Relaxed structures from a DFT study of CH3OH adsorbed on Si-terminated IrSi(011) (axes b < a < c)

They can include metastable forms and reference structures, such as a clean host or a free molecule. Learned potentials proposed many of the starting structures, and made any amorphous part.

A slab (CH4Ir48OSi48), relaxed in rev-vdW-DF2 with the first 48 atoms held:
102
Lattice="13.176 0 0 -5.5698 11.9409 0 0 0 25" pbc="T T F"
Si 6.923 2.416 6
Si -0.296 2.818 6
Si 2.237 5.401 6
Si 8.194 5.803 6
Si -2.449 8.386 6
Si 3.507 8.788 6
Si 6.04 11.371 6
Si -1.179 11.774 6
Ir 0.398 0.6 6.788
Ir 4.62 2.107 6.788
Ir 8.888 3.585 6.788
Ir -0.066 5.092 6.788
Ir 4.201 6.571 6.788
Ir 8.423 8.078 6.788
Ir -0.485 9.556 6.788
Ir 3.737 11.063 6.788
Ir 6.696 0.194 7.05
Ir 10.963 1.672 7.05
Ir 2.009 3.179 7.05
Ir 6.277 4.657 7.05
Ir -2.677 6.164 7.05
Ir 1.59 7.643 7.05
Ir 5.812 9.15 7.05
Ir -3.096 10.628 7.05
Si 2.703 0.961 7.837
Si 8.66 1.364 7.837
Si 11.193 3.947 7.837
Si 3.973 4.349 7.837
Si 6.506 6.932 7.837
Si -0.713 7.334 7.837
Si 1.82 9.917 7.837
Si 7.777 10.319 7.837
Si 12.434 0.724 8.916
Si 5.215 1.126 8.916
Si 7.747 3.709 8.916
Si 0.528 4.111 8.916
Si 3.061 6.694 8.916
Si 9.018 7.096 8.916
Si -1.625 9.68 8.916
Si 4.331 10.082 8.916
Ir 10.131 0.415 9.704
Ir 1.222 1.894 9.704
Ir 5.444 3.401 9.704
Ir 9.712 4.879 9.704
Ir 0.758 6.386 9.704
Ir 5.025 7.864 9.704
Ir -3.929 9.371 9.704
Ir 0.339 10.849 9.704
Ir 7.525 1.504 9.914
Ir -1.375 2.978 9.911
Ir 2.839 4.489 9.914
Ir 7.114 5.962 9.913
Ir -1.846 7.476 9.916
Ir 2.428 8.949 9.912
Ir 6.638 10.46 9.912
Ir -2.256 11.936 9.899
Si 3.513 2.273 10.746
Si 9.507 2.653 10.743
Si -1.174 5.258 10.747
Si 4.821 5.638 10.748
Si 7.307 8.249 10.735
Si 0.134 8.624 10.744
Si 2.627 11.23 10.75
Si -4.554 11.612 10.726
Si 0.12 2.15 11.887
Si 6.147 2.509 11.886
Si 8.608 5.129 11.88
Si 1.461 5.49 11.883
Si 3.922 8.123 11.885
Si -3.236 8.478 11.895
Si -0.754 11.109 11.878
Si 5.256 11.454 11.884
Ir -3.06 10.822 12.547
Ir 6.857 0.298 12.607
Ir 10.991 1.855 12.583
Ir 2.166 3.275 12.601
Ir 6.302 4.846 12.6
Ir -2.52 6.266 12.604
Ir 1.613 7.831 12.588
Ir 5.974 9.245 12.605
Ir 4.208 1.354 12.806
Ir 8.386 2.89 12.809
Ir -0.479 4.341 12.81
Ir 3.692 5.877 12.807
Ir 8.002 7.318 12.773
Ir -0.995 8.861 12.815
Ir 3.321 10.31 12.813
Ir 7.492 11.825 12.781
Si 9.112 0.653 13.417
Si 1.868 1.045 13.407
Si 4.421 3.636 13.409
Si 10.364 4.049 13.415
Si -0.265 6.627 13.412
Si 5.671 7.038 13.424
Si 8.218 9.603 13.449
Si 0.984 10.021 13.42
H -3.556 10.177 15.174
O -4.391 9.647 15.292
H -3.319 7.846 15.543
H 8.124 7.836 16.024
C 9.056 8.411 16.04
H -3.855 8.699 17.063

A slab (CH4Ir48OSi48), relaxed in rev-vdW-DF2 with the first 48 atoms held:
102
Lattice="13.176 0 0 -5.5698 11.9409 0 0 0 25" pbc="T T F"
Si 6.923 2.416 6
Si -0.296 2.818 6
Si 2.237 5.401 6
Si 8.194 5.803 6
Si -2.449 8.386 6
Si 3.507 8.788 6
Si 6.04 11.371 6
Si -1.179 11.774 6
Ir 0.398 0.6 6.788
Ir 4.62 2.107 6.788
Ir 8.888 3.585 6.788
Ir -0.066 5.092 6.788
Ir 4.201 6.571 6.788
Ir 8.423 8.078 6.788
Ir -0.485 9.556 6.788
Ir 3.737 11.063 6.788
Ir 6.696 0.194 7.05
Ir 10.963 1.672 7.05
Ir 2.009 3.179 7.05
Ir 6.277 4.657 7.05
Ir -2.677 6.164 7.05
Ir 1.59 7.643 7.05
Ir 5.812 9.15 7.05
Ir -3.096 10.628 7.05
Si 2.703 0.961 7.837
Si 8.66 1.364 7.837
Si 11.193 3.947 7.837
Si 3.973 4.349 7.837
Si 6.506 6.932 7.837
Si -0.713 7.334 7.837
Si 1.82 9.917 7.837
Si 7.777 10.319 7.837
Si 12.434 0.724 8.916
Si 5.215 1.126 8.916
Si 7.747 3.709 8.916
Si 0.528 4.111 8.916
Si 3.061 6.694 8.916
Si 9.018 7.096 8.916
Si -1.625 9.68 8.916
Si 4.331 10.082 8.916
Ir 10.131 0.415 9.704
Ir 1.222 1.894 9.704
Ir 5.444 3.401 9.704
Ir 9.712 4.879 9.704
Ir 0.758 6.386 9.704
Ir 5.025 7.864 9.704
Ir -3.929 9.371 9.704
Ir 0.339 10.849 9.704
Ir 7.525 1.506 9.912
Ir -1.376 2.978 9.914
Ir 2.837 4.489 9.913
Ir 7.115 5.959 9.912
Ir -1.849 7.476 9.911
Ir 2.428 8.95 9.916
Ir 6.643 10.464 9.899
Ir -2.26 11.933 9.914
Si 3.513 2.274 10.748
Si 9.508 2.65 10.75
Si -1.173 5.259 10.743
Si 4.829 5.632 10.734
Si 7.32 8.245 10.726
Si 0.134 8.622 10.748
Si 2.631 11.23 10.744
Si -4.553 11.608 10.747
Si 0.117 2.154 11.886
Si 6.145 2.51 11.885
Si 8.6 5.128 11.884
Si 1.451 5.492 11.88
Si 3.924 8.114 11.895
Si -3.23 8.481 11.887
Si -0.77 11.107 11.883
Si 5.258 11.475 11.878
Ir 5.973 9.264 12.548
Ir 6.857 0.294 12.588
Ir 10.989 1.862 12.607
Ir 2.17 3.281 12.599
Ir 6.295 4.844 12.606
Ir -2.523 6.267 12.583
Ir 1.616 7.828 12.604
Ir -3.076 10.81 12.601
Ir 4.207 1.353 12.807
Ir 8.382 2.89 12.813
Ir -0.485 4.344 12.809
Ir 3.691 5.867 12.772
Ir 7.991 7.311 12.782
Ir -0.992 8.864 12.81
Ir 3.323 10.307 12.814
Ir 7.497 11.849 12.807
Si 9.108 0.65 13.42
Si 1.868 1.066 13.409
Si 4.423 3.636 13.424
Si 10.358 4.056 13.417
Si -0.27 6.626 13.415
Si 5.671 7.029 13.45
Si 8.206 9.598 13.407
Si 0.989 10.025 13.412
H 5.582 8.542 15.173
O 5.463 7.561 15.292
H 3.372 7.735 15.527
H 4.124 6.184 16.037
C 4.228 7.273 16.036
H 4.362 7.655 17.054

A slab (CH4Ir48OSi48), relaxed in rev-vdW-DF2 with the first 48 atoms held:
102
Lattice="13.176 0 0 -5.5698 11.9409 0 0 0 25" pbc="T T F"
Si 6.923 2.416 6
Si -0.296 2.818 6
Si 2.237 5.401 6
Si 8.194 5.803 6
Si -2.449 8.386 6
Si 3.507 8.788 6
Si 6.04 11.371 6
Si -1.179 11.774 6
Ir 0.398 0.6 6.788
Ir 4.62 2.107 6.788
Ir 8.888 3.585 6.788
Ir -0.066 5.092 6.788
Ir 4.201 6.571 6.788
Ir 8.423 8.078 6.788
Ir -0.485 9.556 6.788
Ir 3.737 11.063 6.788
Ir 6.696 0.194 7.05
Ir 10.963 1.672 7.05
Ir 2.009 3.179 7.05
Ir 6.277 4.657 7.05
Ir -2.677 6.164 7.05
Ir 1.59 7.643 7.05
Ir 5.812 9.15 7.05
Ir -3.096 10.628 7.05
Si 2.703 0.961 7.837
Si 8.66 1.364 7.837
Si 11.193 3.947 7.837
Si 3.973 4.349 7.837
Si 6.506 6.932 7.837
Si -0.713 7.334 7.837
Si 1.82 9.917 7.837
Si 7.777 10.319 7.837
Si 12.434 0.724 8.916
Si 5.215 1.126 8.916
Si 7.747 3.709 8.916
Si 0.528 4.111 8.916
Si 3.061 6.694 8.916
Si 9.018 7.096 8.916
Si -1.625 9.68 8.916
Si 4.331 10.082 8.916
Ir 10.131 0.415 9.704
Ir 1.222 1.894 9.704
Ir 5.444 3.401 9.704
Ir 9.712 4.879 9.704
Ir 0.758 6.386 9.704
Ir 5.025 7.864 9.704
Ir -3.929 9.371 9.704
Ir 0.339 10.849 9.704
Ir 7.526 1.505 9.914
Ir -1.374 2.979 9.916
Ir 2.84 4.49 9.917
Ir 7.115 5.963 9.913
Ir -1.851 7.478 9.909
Ir 2.429 8.95 9.899
Ir 6.641 10.46 9.914
Ir -2.258 11.934 9.912
Si -1.181 5.269 10.727
Si 4.821 5.638 10.742
Si 7.314 8.245 10.748
Si 0.132 8.625 10.734
Si 2.63 11.228 10.745
Si -4.551 11.607 10.743
Si 3.512 2.274 10.75
Si 9.508 2.651 10.751
Si 0.121 2.135 11.881
Si 6.149 2.505 11.884
Si 8.607 5.134 11.887
Si 1.446 5.49 11.896
Si 3.926 8.121 11.878
Si -3.231 8.47 11.883
Si -0.764 11.106 11.887
Si 5.264 11.462 11.886
Ir 1.617 7.836 12.547
Ir 6.854 0.292 12.597
Ir 10.987 1.855 12.6
Ir 2.165 3.279 12.613
Ir 6.299 4.845 12.589
Ir -2.512 6.258 12.585
Ir 5.972 9.249 12.604
Ir -3.067 10.808 12.588
Ir 4.209 1.355 12.81
Ir 8.382 2.894 12.812
Ir -0.487 4.318 12.764
Ir 3.688 5.875 12.807
Ir 8.008 7.322 12.807
Ir -0.998 8.843 12.801
Ir 3.323 10.307 12.806
Ir 7.504 11.84 12.808
Si 9.108 0.648 13.41
Si 1.875 1.06 13.418
Si 4.421 3.641 13.413
Si 10.367 4.053 13.424
Si 5.669 7.034 13.417
Si 8.228 9.604 13.416
Si 0.984 10.008 13.407
Si -0.27 6.624 13.451
H 0.222 5.279 15.281
O 0.052 6.253 15.319
H 2.059 6.837 15.615
C 1.082 6.946 16.105
H 0.784 7.998 16.128
H 1.071 6.515 17.113

A slab (CH4Ir48OSi48), relaxed in rev-vdW-DF2 with the first 48 atoms held:
102
Lattice="13.176 0 0 -5.5698 11.9409 0 0 0 25" pbc="T T F"
Si 6.923 2.416 6
Si -0.296 2.818 6
Si 2.237 5.401 6
Si 8.194 5.803 6
Si -2.449 8.386 6
Si 3.507 8.788 6
Si 6.04 11.371 6
Si -1.179 11.774 6
Ir 0.398 0.6 6.788
Ir 4.62 2.107 6.788
Ir 8.888 3.585 6.788
Ir -0.066 5.092 6.788
Ir 4.201 6.571 6.788
Ir 8.423 8.078 6.788
Ir -0.485 9.556 6.788
Ir 3.737 11.063 6.788
Ir 6.696 0.194 7.05
Ir 10.963 1.672 7.05
Ir 2.009 3.179 7.05
Ir 6.277 4.657 7.05
Ir -2.677 6.164 7.05
Ir 1.59 7.643 7.05
Ir 5.812 9.15 7.05
Ir -3.096 10.628 7.05
Si 2.703 0.961 7.837
Si 8.66 1.364 7.837
Si 11.193 3.947 7.837
Si 3.973 4.349 7.837
Si 6.506 6.932 7.837
Si -0.713 7.334 7.837
Si 1.82 9.917 7.837
Si 7.777 10.319 7.837
Si 12.434 0.724 8.916
Si 5.215 1.126 8.916
Si 7.747 3.709 8.916
Si 0.528 4.111 8.916
Si 3.061 6.694 8.916
Si 9.018 7.096 8.916
Si -1.625 9.68 8.916
Si 4.331 10.082 8.916
Ir 10.131 0.415 9.704
Ir 1.222 1.894 9.704
Ir 5.444 3.401 9.704
Ir 9.712 4.879 9.704
Ir 0.758 6.386 9.704
Ir 5.025 7.864 9.704
Ir -3.929 9.371 9.704
Ir 0.339 10.849 9.704
Ir 7.524 1.504 9.913
Ir -1.374 2.974 9.912
Ir 2.838 4.491 9.911
Ir 7.114 5.965 9.916
Ir -1.847 7.479 9.899
Ir 2.427 8.948 9.914
Ir 6.642 10.462 9.912
Ir -2.259 11.933 9.914
Si 3.513 2.274 10.743
Si 9.515 2.647 10.734
Si -1.169 5.26 10.726
Si 4.82 5.637 10.748
Si 7.317 8.245 10.744
Si 0.133 8.623 10.747
Si 2.63 11.23 10.748
Si -4.551 11.606 10.75
Si 0.111 2.143 11.884
Si 6.137 2.507 11.88
Si 8.611 5.13 11.895
Si 1.456 5.496 11.887
Si 3.916 8.123 11.883
Si -3.231 8.49 11.878
Si -0.766 11.11 11.886
Si 5.262 11.466 11.885
Ir -2.516 6.279 12.548
Ir 6.856 0.297 12.6
Ir 10.981 1.859 12.606
Ir 2.163 3.282 12.583
Ir 6.303 4.843 12.604
Ir 1.611 7.825 12.601
Ir 5.974 9.25 12.588
Ir -3.07 10.818 12.607
Ir 4.202 1.359 12.809
Ir 8.378 2.883 12.773
Ir -0.498 4.326 12.782
Ir 3.695 5.879 12.81
Ir 8.01 7.322 12.815
Ir -0.993 8.864 12.807
Ir 3.324 10.309 12.808
Ir 7.498 11.846 12.813
Si 9.109 0.652 13.424
Si 1.869 1.071 13.417
Si 4.416 3.641 13.415
Si 10.357 4.044 13.45
Si -0.284 6.613 13.407
Si 5.676 7.04 13.412
Si 8.224 9.606 13.42
Si 0.985 10.022 13.41
H 10.273 5.556 15.174
O 10.149 4.576 15.292
H 8.057 4.759 15.524
H 8.803 3.205 16.035
C 8.911 4.294 16.034
H 9.044 4.676 17.052

A slab (CH4Ir48OSi48), relaxed in rev-vdW-DF2 with the first 48 atoms held:
102
Lattice="13.176 0 0 -5.5698 11.9409 0 0 0 25" pbc="T T F"
Si 6.923 2.416 6
Si -0.296 2.818 6
Si 2.237 5.401 6
Si 8.194 5.803 6
Si -2.449 8.386 6
Si 3.507 8.788 6
Si 6.04 11.371 6
Si -1.179 11.774 6
Ir 0.398 0.6 6.788
Ir 4.62 2.107 6.788
Ir 8.888 3.585 6.788
Ir -0.066 5.092 6.788
Ir 4.201 6.571 6.788
Ir 8.423 8.078 6.788
Ir -0.485 9.556 6.788
Ir 3.737 11.063 6.788
Ir 6.696 0.194 7.05
Ir 10.963 1.672 7.05
Ir 2.009 3.179 7.05
Ir 6.277 4.657 7.05
Ir -2.677 6.164 7.05
Ir 1.59 7.643 7.05
Ir 5.812 9.15 7.05
Ir -3.096 10.628 7.05
Si 2.703 0.961 7.837
Si 8.66 1.364 7.837
Si 11.193 3.947 7.837
Si 3.973 4.349 7.837
Si 6.506 6.932 7.837
Si -0.713 7.334 7.837
Si 1.82 9.917 7.837
Si 7.777 10.319 7.837
Si 12.434 0.724 8.916
Si 5.215 1.126 8.916
Si 7.747 3.709 8.916
Si 0.528 4.111 8.916
Si 3.061 6.694 8.916
Si 9.018 7.096 8.916
Si -1.625 9.68 8.916
Si 4.331 10.082 8.916
Ir 10.131 0.415 9.704
Ir 1.222 1.894 9.704
Ir 5.444 3.401 9.704
Ir 9.712 4.879 9.704
Ir 0.758 6.386 9.704
Ir 5.025 7.864 9.704
Ir -3.929 9.371 9.704
Ir 0.339 10.849 9.704
Ir 7.525 1.506 9.912
Ir -1.376 2.979 9.917
Ir 2.839 4.492 9.899
Ir 7.114 5.964 9.914
Ir -1.848 7.477 9.913
Ir 2.428 8.948 9.914
Ir 6.643 10.463 9.916
Ir -2.255 11.932 9.909
Si 3.516 2.273 10.735
Si -1.173 5.26 10.742
Si 4.819 5.638 10.745
Si 0.135 8.621 10.748
Si 2.628 11.23 10.743
Si -4.54 11.605 10.726
Si 9.507 2.651 10.75
Si 7.315 8.244 10.751
Si 0.119 2.138 11.896
Si 6.142 2.51 11.887
Si 8.602 5.139 11.883
Si 1.455 5.498 11.878
Si 3.917 8.123 11.886
Si -3.231 8.478 11.887
Si -0.773 11.101 11.883
Si 5.244 11.46 11.881
Ir 2.173 3.285 12.549
Ir 6.846 0.296 12.588
Ir 10.987 1.855 12.612
Ir 6.298 4.842 12.597
Ir -2.517 6.263 12.589
Ir 1.612 7.829 12.604
Ir 5.967 9.248 12.6
Ir -3.082 10.818 12.586
Ir 4.191 1.341 12.801
Ir 8.38 2.894 12.81
Ir -0.481 4.333 12.807
Ir 3.691 5.875 12.806
Ir 8.011 7.327 12.812
Ir -0.995 8.86 12.807
Ir 3.313 10.313 12.808
Ir 7.48 11.831 12.762
Si 9.098 0.654 13.418
Si 4.408 3.629 13.409
Si 10.361 4.053 13.413
Si -0.267 6.618 13.416
Si 5.668 7.035 13.41
Si 8.222 9.616 13.424
Si 0.98 10.024 13.416
Si 1.872 1.064 13.451
H 0.461 0.857 15.279
O 1.395 1.183 15.321
H 0.898 3.217 15.592
C 1.486 2.433 16.088
H 2.546 2.705 16.095
H 1.128 2.222 17.102
